Relaxed structures from a DFT study of the reaction N-H* + SiCl4 → N-SiCl3* + HCl (first ligand exchange) on α-cristobalite SiO2(101) with 4.9 NH2 per nm²

They can include metastable forms, forms that only their symmetry keeps from distorting, and reference structures, such as a clean host or a free molecule. Many lattices were held, and may come from another functional. Learned potentials proposed many of the starting structures, and made any amorphous part.

A slab (4 Cl, 24 H, 8 N, 56 O and 33 Si atoms), relaxed in r2SCAN+rVV10 with the first 40 atoms held:
125
Lattice="12.8567 0 0 -2.0524 12.6918 0 0 0 27.5" pbc="T T F"
H 7.08 2.814 6
H 3.353 5.987 6
H -0.375 9.16 6
H 8.755 12.333 6
H 1.73 0.184 6.474
H 10.859 3.357 6.474
H 7.132 6.53 6.474
H 3.405 9.703 6.474
O 5.86 1.102 7.332
O 2.133 4.275 7.332
O 11.262 7.448 7.332
O 7.535 10.621 7.332
Si 6.589 2.542 7.355
Si 2.862 5.715 7.355
Si -0.866 8.888 7.355
Si 8.264 12.061 7.355
Si 2.254 0.294 7.843
O 9.266 0.518 7.774
Si 11.383 3.467 7.843
O 5.539 3.691 7.774
Si 7.656 6.64 7.843
O 1.812 6.864 7.774
Si 3.929 9.813 7.843
O 10.942 10.037 7.774
O 0 2.816 7.898
O 9.129 5.989 7.898
O 5.402 9.162 7.898
O 1.675 12.335 7.898
Si 5.232 0.017 8.345
O 2.383 1.84 8.29
Si 1.505 3.19 8.345
O 11.512 5.013 8.29
Si 10.634 6.363 8.345
O 7.785 8.186 8.29
Si 6.907 9.536 8.345
O 4.058 11.358 8.29
O 7.806 2.577 8.414
O 4.078 5.75 8.414
O 0.351 8.923 8.414
O 9.48 12.096 8.414
Si 9.099 1.716 8.85
Si 1.651 8.071 8.843
O 10.408 2.671 8.869
Si 5.382 4.893 8.854
O 6.682 5.852 8.865
O 2.956 9.02 8.869
Si 10.776 11.236 8.852
O -0.775 12.191 8.866
O 5.288 0.641 9.827
O 10.676 7.02 9.814
O 6.952 10.183 9.819
O 1.49 3.793 9.859
O 8.854 1.134 10.334
O 1.453 7.501 10.345
O 10.569 10.629 10.334
O 5.222 4.326 10.356
Si 4.681 0.42 11.3
O 9.342 5.322 11.296
Si 10.06 6.766 11.274
O 5.581 8.528 11.313
Si 6.354 9.948 11.293
O 1.814 11.714 11.326
O 0.22 2.102 11.43
Si 0.975 3.517 11.368
O 3.706 1.655 11.631
O 9.021 7.933 11.646
O 5.327 11.14 11.642
Si 9.471 1.277 11.822
O -0.072 4.693 11.816
Si 2.066 7.707 11.827
Si -1.707 10.799 11.836
O 10.925 0.582 11.853
Si 5.787 4.511 11.866
O 3.518 7.033 11.95
O -0.23 10.149 11.937
O 7.268 3.886 12.033
O 9.621 2.833 12.24
O 5.893 6.07 12.286
O 11.293 6.808 12.334
O 2.164 9.251 12.278
O -1.594 12.346 12.259
O 5.87 0.426 12.397
Si 12.399 0.993 12.407
O 2.181 3.597 12.436
Si 8.817 4.225 12.371
Si 5.036 7.439 12.379
O 7.553 9.966 12.376
Si 1.269 10.607 12.377
Si -0.244 5.991 12.732
Si 3.504 2.738 12.828
O 1.056 6.916 12.835
Si 8.838 9.073 12.799
Si 5.128 12.257 12.809
O 8.489 0.523 12.871
O 4.791 3.732 12.864
O 10.163 10.004 12.853
N 9.174 4.877 13.926
N 5.228 8.094 13.94
N 1.441 11.25 13.945
N 12.229 1.586 13.968
H 8.846 5.829 14.099
H 5.028 9.084 14.074
H 1.129 12.211 14.084
N 3.273 1.95 14.311
N 8.565 8.316 14.302
N 4.873 11.516 14.32
H 0.073 2.114 14.483
H 11.298 5.223 14.47
N -0.566 5.545 14.45
H 7.579 8.206 14.529
H 11.623 1.103 14.614
H 3.902 11.43 14.603
H 8.926 4.296 14.718
H 4.884 7.561 14.728
H 1.138 10.678 14.723
H 4.111 1.725 14.833
H 2.587 2.377 14.938
H 0.041 4.673 14.874
Cl -0.976 8.578 15.057
H 9.09 8.625 15.107
H 5.472 11.744 15.098
Si -0.303 6.785 15.708
Cl 0.924 3.57 15.958
Cl 1.653 6.979 16.118
Cl 11.478 6.219 17.314

A slab (4 Cl, 24 H, 8 N, 56 O and 33 Si atoms), relaxed in r2SCAN+rVV10 with the first 40 atoms held:
125
Lattice="12.8567 0 0 -2.0524 12.6918 0 0 0 27.5" pbc="T T F"
H 7.08 2.814 6
H 3.353 5.987 6
H -0.375 9.16 6
H 8.755 12.333 6
H 1.73 0.184 6.474
H 10.859 3.357 6.474
H 7.132 6.53 6.474
H 3.405 9.703 6.474
O 5.86 1.102 7.332
O 2.133 4.275 7.332
O 11.262 7.448 7.332
O 7.535 10.621 7.332
Si 6.589 2.542 7.355
Si 2.862 5.715 7.355
Si -0.866 8.888 7.355
Si 8.264 12.061 7.355
Si 2.254 0.294 7.843
O 9.266 0.518 7.774
Si 11.383 3.467 7.843
O 5.539 3.691 7.774
Si 7.656 6.64 7.843
O 1.812 6.864 7.774
Si 3.929 9.813 7.843
O 10.942 10.037 7.774
O 0 2.816 7.898
O 9.129 5.989 7.898
O 5.402 9.162 7.898
O 1.675 12.335 7.898
Si 5.232 0.017 8.345
O 2.383 1.84 8.29
Si 1.505 3.19 8.345
O 11.512 5.013 8.29
Si 10.634 6.363 8.345
O 7.785 8.186 8.29
Si 6.907 9.536 8.345
O 4.058 11.358 8.29
O 7.806 2.577 8.414
O 4.078 5.75 8.414
O 0.351 8.923 8.414
O 9.48 12.096 8.414
Si 9.099 1.716 8.849
Si 1.651 8.071 8.844
O 10.408 2.67 8.87
Si 5.382 4.893 8.853
O 6.682 5.852 8.865
O 2.957 9.019 8.869
Si 10.776 11.236 8.852
O -0.775 12.192 8.866
O 5.288 0.643 9.826
O 10.676 7.018 9.815
O 6.951 10.182 9.819
O 1.493 3.793 9.859
O 8.848 1.132 10.332
O 1.452 7.504 10.347
O 10.571 10.629 10.334
O 5.223 4.325 10.356
Si 4.68 0.422 11.299
O 9.336 5.325 11.299
Si 10.058 6.767 11.274
O 5.577 8.531 11.314
Si 6.352 9.95 11.293
O 1.814 11.715 11.323
O 0.212 2.103 11.421
Si 0.971 3.516 11.366
O 3.703 1.656 11.629
O 9.022 7.938 11.644
O 5.326 11.143 11.642
O 10.92 0.579 11.845
Si 9.467 1.276 11.819
O -0.074 4.696 11.81
Si 2.063 7.71 11.83
Si -1.708 10.802 11.838
Si 5.784 4.513 11.866
O -0.231 10.153 11.944
O 7.264 3.886 12.038
O 3.516 7.036 11.955
O 9.619 2.833 12.234
O 5.891 6.072 12.285
O 11.291 6.807 12.335
O 2.161 9.254 12.282
O -1.597 12.351 12.258
O 5.868 0.43 12.396
Si 12.392 0.995 12.4
O 2.173 3.591 12.439
Si 8.815 4.224 12.372
Si 5.035 7.441 12.381
O 7.55 9.966 12.377
Si 1.269 10.613 12.379
Si -0.245 5.99 12.731
Si 3.501 2.738 12.827
O 1.054 6.916 12.837
Si 8.838 9.076 12.799
Si 5.125 12.259 12.808
O 8.487 0.525 12.872
O 4.783 3.738 12.863
O 10.161 10.008 12.854
N 9.178 4.871 13.927
N 5.231 8.094 13.943
N 1.445 11.266 13.942
N 12.214 1.594 13.957
H 8.849 5.822 14.104
H 5.028 9.082 14.079
H 1.15 12.233 14.073
N 3.277 1.95 14.313
N 8.567 8.317 14.301
N 4.87 11.518 14.319
N -0.569 5.534 14.446
H 0.057 2.12 14.476
H 11.297 5.208 14.46
H 7.582 8.209 14.534
H 11.606 1.11 14.602
H 3.897 11.428 14.598
H 8.936 4.287 14.719
H 4.888 7.558 14.729
H 1.131 10.706 14.724
H 4.118 1.746 14.839
H 2.582 2.367 14.934
H 0.04 4.664 14.871
Cl -0.969 8.572 15.055
H 9.101 8.614 15.104
H 5.462 11.754 15.101
Si -0.322 6.77 15.71
Cl 0.908 3.552 15.959
Cl 1.627 6.949 16.159
Cl 11.42 6.207 17.292

A slab (4 Cl, 24 H, 8 N, 56 O and 33 Si atoms), relaxed in r2SCAN+rVV10 with the first 40 atoms held:
125
Lattice="12.8567 0 0 -2.0524 12.6918 0 0 0 27.5" pbc="T T F"
H 7.08 2.814 6
H 3.353 5.987 6
H -0.375 9.16 6
H 8.755 12.333 6
H 1.73 0.184 6.474
H 10.859 3.357 6.474
H 7.132 6.53 6.474
H 3.405 9.703 6.474
O 5.86 1.102 7.332
O 2.133 4.275 7.332
O 11.262 7.448 7.332
O 7.535 10.621 7.332
Si 6.589 2.542 7.355
Si 2.862 5.715 7.355
Si -0.866 8.888 7.355
Si 8.264 12.061 7.355
Si 2.254 0.294 7.843
O 9.266 0.518 7.774
Si 11.383 3.467 7.843
O 5.539 3.691 7.774
Si 7.656 6.64 7.843
O 1.812 6.864 7.774
Si 3.929 9.813 7.843
O 10.942 10.037 7.774
O 0 2.816 7.898
O 9.129 5.989 7.898
O 5.402 9.162 7.898
O 1.675 12.335 7.898
Si 5.232 0.017 8.345
O 2.383 1.84 8.29
Si 1.505 3.19 8.345
O 11.512 5.013 8.29
Si 10.634 6.363 8.345
O 7.785 8.186 8.29
Si 6.907 9.536 8.345
O 4.058 11.358 8.29
O 7.806 2.577 8.414
O 4.078 5.75 8.414
O 0.351 8.923 8.414
O 9.48 12.096 8.414
Si 5.38 4.894 8.849
Si 1.65 8.069 8.845
Si 10.776 11.236 8.849
Si 9.103 1.718 8.852
O 10.409 2.672 8.869
O 6.682 5.85 8.866
O 2.955 9.021 8.868
O -0.774 12.19 8.866
O 5.285 0.638 9.83
O 10.666 7.011 9.815
O 6.951 10.175 9.824
O 1.505 3.81 9.853
O 8.888 1.141 10.346
O 5.195 4.323 10.347
O 1.449 7.494 10.341
O 10.557 10.629 10.328
Si 4.678 0.387 11.298
O 0.215 2.078 11.315
Si 0.944 3.517 11.343
O 9.311 5.325 11.306
Si 10.065 6.755 11.283
O 5.578 8.516 11.316
Si 6.356 9.933 11.299
O 1.825 11.673 11.307
O 9.035 7.937 11.649
O 5.331 11.129 11.648
O 3.681 1.602 11.65
O -0.101 4.673 11.804
Si 2.047 7.67 11.832
Si -1.707 10.789 11.825
Si 9.46 1.301 11.851
Si 5.761 4.503 11.853
O 3.511 7.011 11.942
O -0.233 10.134 11.91
O 10.924 0.633 11.963
O 7.233 3.856 11.998
O -1.577 12.344 12.232
O 9.59 2.852 12.283
O 5.881 6.055 12.289
O 11.296 6.784 12.33
O 2.154 9.216 12.291
O 5.855 0.401 12.405
Si 12.447 1.008 12.366
O 2.134 3.552 12.445
Si 8.765 4.241 12.381
Si 5.024 7.426 12.378
O 7.55 9.948 12.387
Si 1.266 10.572 12.359
Si 3.476 2.719 12.805
O 4.747 3.727 12.843
Si -0.264 5.94 12.788
O 1.05 6.872 12.83
Si 8.849 9.069 12.805
Si 5.123 12.243 12.813
O 8.47 0.527 12.875
O 10.164 10.016 12.853
N 12.476 1.677 13.923
N 9.042 4.9 13.934
N 5.207 8.082 13.94
N 1.42 11.232 13.927
H 8.806 5.881 14.081
H 5.006 9.072 14.067
H 1.017 12.157 14.062
N 3.248 1.934 14.304
N 8.591 8.328 14.315
N 4.87 11.509 14.326
H 0.517 1.795 14.375
N -0.53 5.521 14.46
H 11.798 1.366 14.604
H 11.4 5.087 14.552
H 7.618 8.242 14.593
H 3.902 11.418 14.618
H 4.075 1.492 14.689
H 8.749 4.357 14.736
H 4.844 7.554 14.722
H 1.142 10.633 14.695
H 2.787 2.461 15.038
Cl -0.844 8.588 15.142
H 9.189 8.561 15.094
H 5.483 11.709 15.1
H 0.418 4.063 15.454
Si -0.262 6.701 15.667
Cl 1.709 6.833 16.143
Cl 0.911 3.343 16.437
Cl 11.517 6.181 17.311

A slab (4 Cl, 24 H, 8 N, 56 O and 33 Si atoms), relaxed in r2SCAN+rVV10 with the first 40 atoms held:
125
Lattice="12.8567 0 0 -2.0524 12.6918 0 0 0 27.5" pbc="T T F"
H 7.08 2.814 6
H 3.353 5.987 6
H -0.375 9.16 6
H 8.755 12.333 6
H 1.73 0.184 6.474
H 10.859 3.357 6.474
H 7.132 6.53 6.474
H 3.405 9.703 6.474
O 5.86 1.102 7.332
O 2.133 4.275 7.332
O 11.262 7.448 7.332
O 7.535 10.621 7.332
Si 6.589 2.542 7.355
Si 2.862 5.715 7.355
Si -0.866 8.888 7.355
Si 8.264 12.061 7.355
Si 2.254 0.294 7.843
O 9.266 0.518 7.774
Si 11.383 3.467 7.843
O 5.539 3.691 7.774
Si 7.656 6.64 7.843
O 1.812 6.864 7.774
Si 3.929 9.813 7.843
O 10.942 10.037 7.774
O 0 2.816 7.898
O 9.129 5.989 7.898
O 5.402 9.162 7.898
O 1.675 12.335 7.898
Si 5.232 0.017 8.345
O 2.383 1.84 8.29
Si 1.505 3.19 8.345
O 11.512 5.013 8.29
Si 10.634 6.363 8.345
O 7.785 8.186 8.29
Si 6.907 9.536 8.345
O 4.058 11.358 8.29
O 7.806 2.577 8.414
O 4.078 5.75 8.414
O 0.351 8.923 8.414
O 9.48 12.096 8.414
Si 1.649 8.068 8.847
Si 9.104 1.719 8.853
O 10.41 2.674 8.869
Si 5.38 4.894 8.851
O 6.682 5.85 8.866
O 2.955 9.019 8.869
Si 10.776 11.237 8.852
O -0.773 12.189 8.867
O 5.247 0.626 9.841
O 1.541 3.824 9.834
O 10.666 7.01 9.815
O 6.947 10.163 9.83
O 5.204 4.322 10.35
O 1.435 7.49 10.342
O 10.544 10.662 10.342
O 8.904 1.154 10.355
Si 4.661 0.381 11.323
O 0.239 2.057 11.257
Si 0.943 3.508 11.296
O 9.25 5.346 11.285
Si 10.023 6.767 11.265
O 5.535 8.537 11.333
Si 6.339 9.94 11.305
O 1.828 11.656 11.367
O 9.026 7.97 11.623
O 5.338 11.161 11.637
O 3.652 1.585 11.699
O -0.148 4.653 11.681
Si 2.019 7.638 11.843
Si -1.729 10.803 11.846
Si 9.458 1.33 11.865
Si 5.735 4.519 11.868
O 3.488 6.995 11.95
O -0.257 10.147 11.91
O 10.931 0.689 12.008
O 7.203 3.87 12.061
O 9.577 2.888 12.29
O 5.863 6.074 12.288
O 11.247 6.752 12.331
O 2.101 9.175 12.328
O -1.6 12.354 12.291
O 5.855 0.42 12.411
Si 12.466 1.046 12.366
O 2.101 3.579 12.423
Si 8.74 4.27 12.387
Si 4.993 7.438 12.393
O 7.523 9.945 12.406
Si 1.239 10.548 12.398
Si -0.307 5.899 12.686
Si 3.436 2.739 12.819
O 4.702 3.752 12.842
O 1.02 6.781 12.803
Si 8.828 9.071 12.814
Si 5.123 12.261 12.816
O 8.467 0.551 12.881
O 10.142 10.018 12.86
N 12.556 1.836 13.882
N 9.08 4.96 13.925
N 5.158 8.087 13.955
N 1.371 11.162 13.985
H 8.8 5.936 14.054
H 4.967 9.079 14.081
H 0.903 12.048 14.156
H 0.63 1.9 14.288
N 3.148 2.012 14.334
H -0.424 4.142 14.26
N -0.659 5.149 14.297
H 11.152 5.18 14.348
N 8.568 8.304 14.301
N 4.871 11.518 14.322
H 11.921 1.513 14.602
H 3.91 11.433 14.634
H 3.913 1.469 14.716
H 8.788 4.43 14.738
H 4.783 7.561 14.734
H 7.619 8.272 14.652
H 1.129 10.513 14.726
H 9.27 8.321 15.027
H 2.794 2.634 15.057
H 5.509 11.667 15.088
Cl -0.974 7.776 15.29
Si 0.018 5.9 15.877
Cl 1.838 6.884 16.041
Cl 1.032 3.952 16.241
Cl 11.625 5.625 17.494

A slab (4 Cl, 24 H, 8 N, 56 O and 33 Si atoms), relaxed in r2SCAN+rVV10 with the first 40 atoms held:
125
Lattice="12.8567 0 0 -2.0524 12.6918 0 0 0 27.5" pbc="T T F"
H 7.08 2.814 6
H 3.353 5.987 6
H -0.375 9.16 6
H 8.755 12.333 6
H 1.73 0.184 6.474
H 10.859 3.357 6.474
H 7.132 6.53 6.474
H 3.405 9.703 6.474
O 5.86 1.102 7.332
O 2.133 4.275 7.332
O 11.262 7.448 7.332
O 7.535 10.621 7.332
Si 6.589 2.542 7.355
Si 2.862 5.715 7.355
Si -0.866 8.888 7.355
Si 8.264 12.061 7.355
Si 2.254 0.294 7.843
O 9.266 0.518 7.774
Si 11.383 3.467 7.843
O 5.539 3.691 7.774
Si 7.656 6.64 7.843
O 1.812 6.864 7.774
Si 3.929 9.813 7.843
O 10.942 10.037 7.774
O 0 2.816 7.898
O 9.129 5.989 7.898
O 5.402 9.162 7.898
O 1.675 12.335 7.898
Si 5.232 0.017 8.345
O 2.383 1.84 8.29
Si 1.505 3.19 8.345
O 11.512 5.013 8.29
Si 10.634 6.363 8.345
O 7.785 8.186 8.29
Si 6.907 9.536 8.345
O 4.058 11.358 8.29
O 7.806 2.577 8.414
O 4.078 5.75 8.414
O 0.351 8.923 8.414
O 9.48 12.096 8.414
Si 1.649 8.067 8.848
Si 9.106 1.719 8.854
O 10.41 2.675 8.868
Si 5.378 4.895 8.85
O 6.682 5.848 8.867
O 2.955 9.02 8.869
Si 10.776 11.237 8.851
O -0.772 12.189 8.868
O 5.246 0.627 9.843
O 1.55 3.826 9.828
O 10.664 7.006 9.819
O 6.943 10.157 9.833
O 5.184 4.324 10.347
O 1.436 7.494 10.343
O 10.541 10.665 10.342
O 8.92 1.153 10.359
Si 4.662 0.371 11.324
O 0.226 2.074 11.257
Si 0.941 3.523 11.286
O 9.244 5.35 11.29
Si 10.029 6.765 11.275
O 5.534 8.529 11.343
Si 6.337 9.932 11.308
O 1.832 11.644 11.355
O -0.132 4.684 11.649
O 9.029 7.971 11.632
O 5.335 11.152 11.643
O 3.642 1.561 11.716
Si -1.73 10.811 11.843
Si 9.459 1.337 11.875
Si 5.725 4.512 11.862
Si 2.006 7.635 11.851
O -0.261 10.149 11.912
O 7.193 3.859 12.025
O 3.476 6.992 11.964
O 10.935 0.707 12.05
O 9.566 2.895 12.299
O 5.85 6.063 12.296
O 11.244 6.758 12.349
O 2.101 9.174 12.335
O -1.595 12.364 12.284
O 5.852 0.408 12.416
Si 12.478 1.06 12.375
O 2.107 3.58 12.402
Si 8.72 4.273 12.385
Si 4.983 7.43 12.4
O 7.524 9.945 12.406
Si 1.239 10.545 12.391
Si -0.313 5.887 12.711
Si 3.429 2.735 12.813
O 4.701 3.737 12.843
O 0.996 6.806 12.816
Si 8.832 9.077 12.815
Si 5.125 12.255 12.818
O 8.465 0.549 12.88
O 10.144 10.031 12.866
N -0.231 1.834 13.9
N 9.018 4.961 13.923
N 5.151 8.079 13.963
N 1.364 11.175 13.975
H 8.757 5.937 14.064
H 4.975 9.074 14.086
H 0.862 12.042 14.142
H -0.443 4.094 14.202
H 0.717 1.829 14.275
N 3.126 2.017 14.338
N -0.698 5.094 14.263
H 11.119 5.082 14.296
N 8.579 8.321 14.311
N 4.881 11.513 14.328
H 11.988 1.529 14.627
H 7.621 8.264 14.637
H 3.866 1.414 14.68
H 8.775 4.424 14.746
H 4.765 7.561 14.742
H 1.152 10.526 14.725
H 3.923 11.444 14.651
H 2.875 2.664 15.078
H 9.244 8.416 15.063
H 5.526 11.669 15.087
Cl 1.845 5.115 15.465
Cl -0.841 7.629 15.453
Si -0.077 5.756 16.029
Cl 11.49 4.336 16.869
Cl 0.596 6.488 17.91

A slab (4 Cl, 24 H, 8 N, 56 O and 33 Si atoms), relaxed in r2SCAN+rVV10 with the first 40 atoms held:
125
Lattice="12.8567 0 0 -2.0524 12.6918 0 0 0 27.5" pbc="T T F"
H 7.08 2.814 6
H 3.353 5.987 6
H -0.375 9.16 6
H 8.755 12.333 6
H 1.73 0.184 6.474
H 10.859 3.357 6.474
H 7.132 6.53 6.474
H 3.405 9.703 6.474
O 5.86 1.102 7.332
O 2.133 4.275 7.332
O 11.262 7.448 7.332
O 7.535 10.621 7.332
Si 6.589 2.542 7.355
Si 2.862 5.715 7.355
Si -0.866 8.888 7.355
Si 8.264 12.061 7.355
Si 2.254 0.294 7.843
O 9.266 0.518 7.774
Si 11.383 3.467 7.843
O 5.539 3.691 7.774
Si 7.656 6.64 7.843
O 1.812 6.864 7.774
Si 3.929 9.813 7.843
O 10.942 10.037 7.774
O 0 2.816 7.898
O 9.129 5.989 7.898
O 5.402 9.162 7.898
O 1.675 12.335 7.898
Si 5.232 0.017 8.345
O 2.383 1.84 8.29
Si 1.505 3.19 8.345
O 11.512 5.013 8.29
Si 10.634 6.363 8.345
O 7.785 8.186 8.29
Si 6.907 9.536 8.345
O 4.058 11.358 8.29
O 7.806 2.577 8.414
O 4.078 5.75 8.414
O 0.351 8.923 8.414
O 9.48 12.096 8.414
Si 5.376 4.895 8.846
Si 1.65 8.067 8.85
Si 10.776 11.236 8.848
Si 9.106 1.719 8.856
O 10.41 2.674 8.867
O 6.682 5.846 8.867
O 2.954 9.021 8.867
O -0.774 12.188 8.868
O 5.244 0.641 9.837
O 1.558 3.811 9.834
O 10.666 7 9.823
O 6.948 10.168 9.827
O 5.16 4.325 10.339
O 1.447 7.5 10.346
O 10.543 10.639 10.331
O 8.926 1.156 10.363
Si 4.658 0.379 11.315
O 0.212 2.113 11.304
Si 0.931 3.563 11.297
O 9.274 5.356 11.324
Si 10.056 6.773 11.295
O 5.544 8.531 11.325
Si 6.341 9.938 11.299
O 1.832 11.65 11.33
O -0.11 4.747 11.621
O 9.035 7.976 11.632
O 5.329 11.15 11.634
O 3.635 1.564 11.724
Si 5.729 4.512 11.841
Si -1.721 10.808 11.825
Si 9.461 1.342 11.881
Si 2 7.634 11.859
O -0.254 10.144 11.916
O 7.194 3.85 11.961
O 3.481 7.005 11.977
O 10.936 0.709 12.061
O -1.579 12.368 12.219
O 9.553 2.895 12.318
O 5.858 6.063 12.279
O 2.108 9.182 12.339
O 5.85 0.413 12.405
Si 12.483 1.053 12.383
O 2.108 3.606 12.418
Si 8.705 4.274 12.388
O 11.257 6.802 12.375
Si 4.996 7.432 12.383
O 7.529 9.957 12.395
Si 1.249 10.553 12.374
Si 3.43 2.754 12.803
O 4.713 3.742 12.839
Si -0.326 5.879 12.775
O 1.002 6.813 12.826
Si 8.84 9.09 12.802
Si 5.121 12.257 12.805
O 8.463 0.544 12.88
O 10.151 10.047 12.865
N 8.88 4.951 13.942
N 5.201 8.088 13.945
N 1.383 11.228 13.944
N -0.205 1.709 13.951
H 8.688 5.945 14.058
H 5.011 9.082 14.065
H 0.912 12.12 14.068
H 0.745 1.696 14.314
N 3.14 2.052 14.346
N -0.656 5.206 14.304
N 8.589 8.348 14.311
N 4.869 11.51 14.314
H 11.195 5.108 14.448
H -0.238 4.296 14.472
H 7.623 8.273 14.612
H 3.904 11.433 14.615
H 12.013 1.369 14.658
H 3.904 1.485 14.697
H 8.534 4.434 14.739
H 4.828 7.573 14.732
H 1.122 10.617 14.71
H 2.886 2.712 15.072
H 9.219 8.526 15.078
H 5.492 11.696 15.085
Cl -0.527 8.441 15.264
Cl 2.086 6.392 15.858
Si 0.49 7.357 16.638
Cl -0.739 6.082 17.611
Cl 1.217 8.681 18.006

A slab (4 Cl, 24 H, 8 N, 56 O and 33 Si atoms), relaxed in r2SCAN+rVV10 with the first 40 atoms held:
125
Lattice="12.8567 0 0 -2.0524 12.6918 0 0 0 27.5" pbc="T T F"
H 7.08 2.814 6
H 3.353 5.987 6
H -0.375 9.16 6
H 8.755 12.333 6
H 1.73 0.184 6.474
H 10.859 3.357 6.474
H 7.132 6.53 6.474
H 3.405 9.703 6.474
O 5.86 1.102 7.332
O 2.133 4.275 7.332
O 11.262 7.448 7.332
O 7.535 10.621 7.332
Si 6.589 2.542 7.355
Si 2.862 5.715 7.355
Si -0.866 8.888 7.355
Si 8.264 12.061 7.355
Si 2.254 0.295 7.843
O 9.267 0.518 7.773
Si 11.383 3.467 7.843
O 5.539 3.691 7.773
Si 7.656 6.64 7.843
O 1.812 6.864 7.773
Si 3.929 9.813 7.843
O 10.941 10.037 7.773
O 0 2.816 7.898
O 9.129 5.989 7.898
O 5.402 9.162 7.898
O 1.675 12.335 7.898
Si 5.232 0.017 8.345
O 2.383 1.84 8.29
Si 1.505 3.19 8.345
O 11.512 5.013 8.29
Si 10.634 6.363 8.345
O 7.785 8.186 8.29
Si 6.907 9.536 8.345
O 4.058 11.358 8.29
O 7.806 2.577 8.414
O 4.078 5.75 8.414
O 0.351 8.923 8.414
O 9.481 12.096 8.414
Si 9.105 1.72 8.853
O 10.41 2.674 8.867
Si 5.376 4.892 8.853
O 6.682 5.846 8.868
Si 1.648 8.065 8.853
O 2.954 9.019 8.867
Si 10.778 11.238 8.852
O -0.773 12.192 8.867
O 5.265 0.649 9.827
O 1.535 3.827 9.824
O 10.667 7.003 9.823
O 6.946 10.17 9.824
O 8.906 1.163 10.357
O 5.171 4.325 10.354
O 1.439 7.499 10.353
O 10.572 10.669 10.351
Si 4.649 0.42 11.296
O 0.139 2.186 11.329
Si 0.923 3.602 11.294
O 9.282 5.347 11.314
Si 10.056 6.77 11.292
O 5.542 8.526 11.321
Si 6.327 9.942 11.29
O 1.81 11.698 11.323
O 3.632 1.629 11.629
O -0.097 4.807 11.627
O 9.029 7.97 11.632
O 5.307 11.151 11.611
Si 9.454 1.333 11.871
Si 5.727 4.503 11.863
Si 1.996 7.672 11.863
Si -1.728 10.842 11.861
O 10.929 0.695 12.016
O 7.2 3.862 12.004
O 3.469 7.027 11.991
O -0.257 10.195 11.996
O 9.556 2.885 12.322
O 5.834 6.057 12.3
O 2.11 9.226 12.3
O -1.615 12.398 12.293
O 5.839 0.435 12.391
Si 12.458 1.09 12.394
O 2.123 3.627 12.377
Si 8.723 4.275 12.394
O 11.248 6.795 12.383
Si 4.99 7.438 12.387
O 7.517 9.964 12.383
Si 1.266 10.607 12.391
Si 3.425 2.751 12.788
Si -0.302 5.923 12.792
Si 8.827 9.095 12.789
Si 5.101 12.258 12.783
O 8.453 0.533 12.864
O 4.732 3.71 12.873
O 1.001 6.887 12.875
O 10.128 10.06 12.869
N 8.95 4.973 13.936
N 5.213 8.099 13.945
N 1.489 11.27 13.948
N -0.14 1.737 13.953
H 8.81 5.98 14.025
H -0.347 2.723 14.107
H 5.018 9.092 14.067
H 1.31 12.265 14.074
N 3.162 1.993 14.294
N -0.558 5.159 14.296
N 8.575 8.34 14.299
N 4.852 11.489 14.283
H 2.177 1.878 14.52
H 11.317 5.048 14.541
H 7.596 8.229 14.549
H 3.883 11.424 14.578
H 8.536 4.509 14.733
H 4.857 7.578 14.735
H 1.135 10.752 14.741
H 12.433 1.189 14.753
H 3.685 2.308 15.098
H -0.018 5.466 15.092
H 9.122 8.646 15.089
H 5.468 11.682 15.058
Cl 6.592 2.447 15.182
Cl 9.728 1.67 15.827
Si 7.907 1.991 16.637
Cl 7.305 0.334 17.638
Cl 8.024 3.538 17.94
